Relaxed structures: Zn(0001) on SrMoO4(001) (scheelite structure)

The metal film is strained to fit the substrate, and the learned potential PET-MAD placed it. DFT then relaxed the substrate's upper half and the film's two nearest planes, with the rest of the film rigid.

The strained film alone (60 Zn atoms), relaxed in r2SCAN+rVV10:
60
Lattice="5.3847 5.3847 0 -10.7693 5.3847 0 0 0 31.8616" pbc="T T F"
Zn 0.943 2.053 18.945
Zn 2.741 3.845 18.888
Zn -6.604 4.2 18.931
Zn -2.291 5.278 18.949
Zn 2.02 6.36 18.876
Zn -1.57 2.773 18.958
Zn -4.087 3.486 18.968
Zn 0.226 4.564 18.962
Zn -9.115 4.92 18.962
Zn 4.532 5.644 18.971
Zn -4.806 5.995 18.964
Zn -7.317 6.715 18.959
Zn -0.497 7.073 18.962
Zn -3.014 7.786 18.952
Zn -5.52 8.509 18.965
Zn -1.92 1.336 21.346
Zn 2.39 2.417 21.345
Zn 4.181 4.21 21.349
Zn -5.151 4.565 21.349
Zn 1.677 4.928 21.341
Zn -7.658 5.283 21.349
Zn 0.96 7.434 21.348
Zn -1.557 8.159 21.347
Zn 0.597 0.62 21.353
Zn -0.121 3.132 21.355
Zn -2.636 3.85 21.355
Zn -0.839 5.645 21.351
Zn -3.353 6.361 21.35
Zn -5.868 7.082 21.358
Zn -4.072 8.875 21.359
Zn 0.958 2.05 23.677
Zn -1.555 2.768 23.677
Zn -4.068 3.486 23.677
Zn 2.753 3.845 23.677
Zn -6.58 4.204 23.677
Zn 0.24 4.563 23.677
Zn -9.093 4.922 23.677
Zn -2.273 5.281 23.677
Zn 4.548 5.64 23.677
Zn -4.785 5.999 23.677
Zn 2.035 6.358 23.677
Zn -7.298 6.717 23.677
Zn -0.478 7.076 23.677
Zn -2.991 7.794 23.677
Zn -5.503 8.512 23.677
Zn 0.599 0.614 26.047
Zn -1.914 1.332 26.047
Zn 2.394 2.409 26.047
Zn -0.119 3.127 26.047
Zn -2.632 3.845 26.047
Zn 4.189 4.204 26.047
Zn -5.144 4.563 26.047
Zn 1.676 4.922 26.047
Zn -7.657 5.281 26.047
Zn -0.837 5.64 26.047
Zn -3.35 6.358 26.047
Zn -5.862 7.076 26.047
Zn 0.958 7.435 26.047
Zn -1.555 8.153 26.047
Zn -4.068 8.871 26.047

The substrate's slab alone (12 Mo, 48 O and 12 Sr atoms), relaxed in r2SCAN+rVV10:
72
Lattice="5.3847 5.3847 0 -10.7693 5.3847 0 0 0 31.8616" pbc="T T F"
O -0.823 1.513 5.5
O -4.56 3.875 5.501
O 0.825 3.875 5.501
O -6.207 6.898 5.5
O -0.823 6.898 5.5
O -4.56 9.26 5.501
Mo -5.383 2.693 6.497
Mo 0.002 2.693 6.497
Sr -8.075 5.385 6.461
Sr -2.691 5.385 6.461
Sr 2.694 5.385 6.461
Mo -5.383 8.078 6.497
O 1.297 1.846 7.415
O -6.678 3.539 7.417
O -1.293 3.539 7.417
O -4.088 7.231 7.415
O 1.297 7.231 7.415
O -6.678 8.924 7.417
O -1.266 0.786 8.418
O -4.116 4.599 8.419
O 1.269 4.599 8.419
O -6.651 6.171 8.418
O -1.266 6.171 8.418
O -4.116 9.984 8.419
Mo 0.001 -0.001 9.388
Sr -2.692 2.692 9.389
Sr 2.693 2.692 9.389
Mo -5.384 5.384 9.388
Mo 0.001 5.384 9.388
Sr -2.692 8.077 9.389
O 0.756 1.272 10.367
O -6.14 4.112 10.367
O -0.755 4.112 10.367
O -4.629 6.657 10.367
O 0.756 6.657 10.367
O -6.14 9.497 10.367
O -1.932 1.25 11.398
O -3.453 4.134 11.397
O 1.932 4.134 11.397
O -7.317 6.635 11.398
O -1.932 6.635 11.398
O -3.453 9.519 11.397
Sr -5.384 2.692 12.368
Sr 0 2.692 12.368
Mo -8.076 5.384 12.393
Mo -2.692 5.384 12.393
Mo 2.693 5.384 12.393
Sr -5.384 8.076 12.368
O -6.808 4.584 13.352
O -1.423 4.584 13.352
O 3.962 4.584 13.352
O -9.345 6.184 13.353
O -3.96 6.184 13.353
O 1.425 6.184 13.353
O -1.401 1.836 14.339
O -3.981 3.548 14.336
O 1.403 3.548 14.336
O -6.785 7.221 14.339
O -1.401 7.221 14.339
O -3.981 8.933 14.336
Sr 0.001 0 15.302
Mo -2.692 2.693 15.255
Mo 2.693 2.693 15.255
Sr -5.384 5.384 15.302
Sr 0.001 5.384 15.302
Mo -2.692 8.077 15.255
O -7.248 3.867 16.255
O -1.864 3.867 16.255
O 3.521 3.867 16.255
O -8.906 6.905 16.255
O -3.521 6.905 16.255
O 1.863 6.905 16.255

The strained film alone (60 Zn atoms), relaxed in r2SCAN+rVV10:
60
Lattice="5.3847 5.3847 0 -10.7693 5.3847 0 0 0 31.8616" pbc="T T F"
Zn 0.774 1.807 18.515
Zn -1.739 2.525 18.515
Zn -4.251 3.243 18.515
Zn 2.569 3.602 18.515
Zn -6.764 3.961 18.515
Zn 0.056 4.32 18.515
Zn -9.277 4.679 18.515
Zn -2.456 5.038 18.515
Zn 4.364 5.397 18.515
Zn -4.969 5.756 18.515
Zn 1.851 6.115 18.515
Zn -7.482 6.474 18.515
Zn -0.662 6.833 18.515
Zn -3.174 7.55 18.515
Zn -5.687 8.268 18.515
Zn -2.082 1.095 20.911
Zn -0.287 2.89 20.911
Zn -2.8 3.608 20.911
Zn -5.313 4.326 20.911
Zn 1.508 4.685 20.911
Zn -7.826 5.044 20.911
Zn -1.005 5.403 20.911
Zn -10.338 5.762 20.911
Zn -3.518 6.121 20.911
Zn -6.031 6.839 20.911
Zn 0.79 7.198 20.911
Zn -8.544 7.557 20.911
Zn -1.723 7.916 20.911
Zn -4.236 8.634 20.911
Zn -6.749 9.352 20.911
Zn 0.795 1.81 23.228
Zn -1.718 2.528 23.228
Zn -4.231 3.246 23.228
Zn 2.59 3.605 23.228
Zn -6.744 3.964 23.228
Zn 0.077 4.323 23.228
Zn -9.256 4.682 23.228
Zn -2.436 5.041 23.228
Zn 4.385 5.4 23.228
Zn -4.949 5.759 23.228
Zn 1.872 6.118 23.228
Zn -7.461 6.477 23.228
Zn -0.641 6.836 23.228
Zn -3.154 7.554 23.228
Zn -5.667 8.271 23.228
Zn -2.077 1.092 25.598
Zn -0.282 2.887 25.598
Zn -2.795 3.605 25.598
Zn -5.308 4.323 25.598
Zn 1.513 4.682 25.598
Zn -7.82 5.041 25.598
Zn -1 5.4 25.598
Zn -10.333 5.759 25.598
Zn -3.513 6.118 25.598
Zn -6.026 6.836 25.598
Zn 0.795 7.195 25.598
Zn -8.538 7.554 25.598
Zn -1.718 7.913 25.598
Zn -4.231 8.63 25.598
Zn -6.744 9.348 25.598
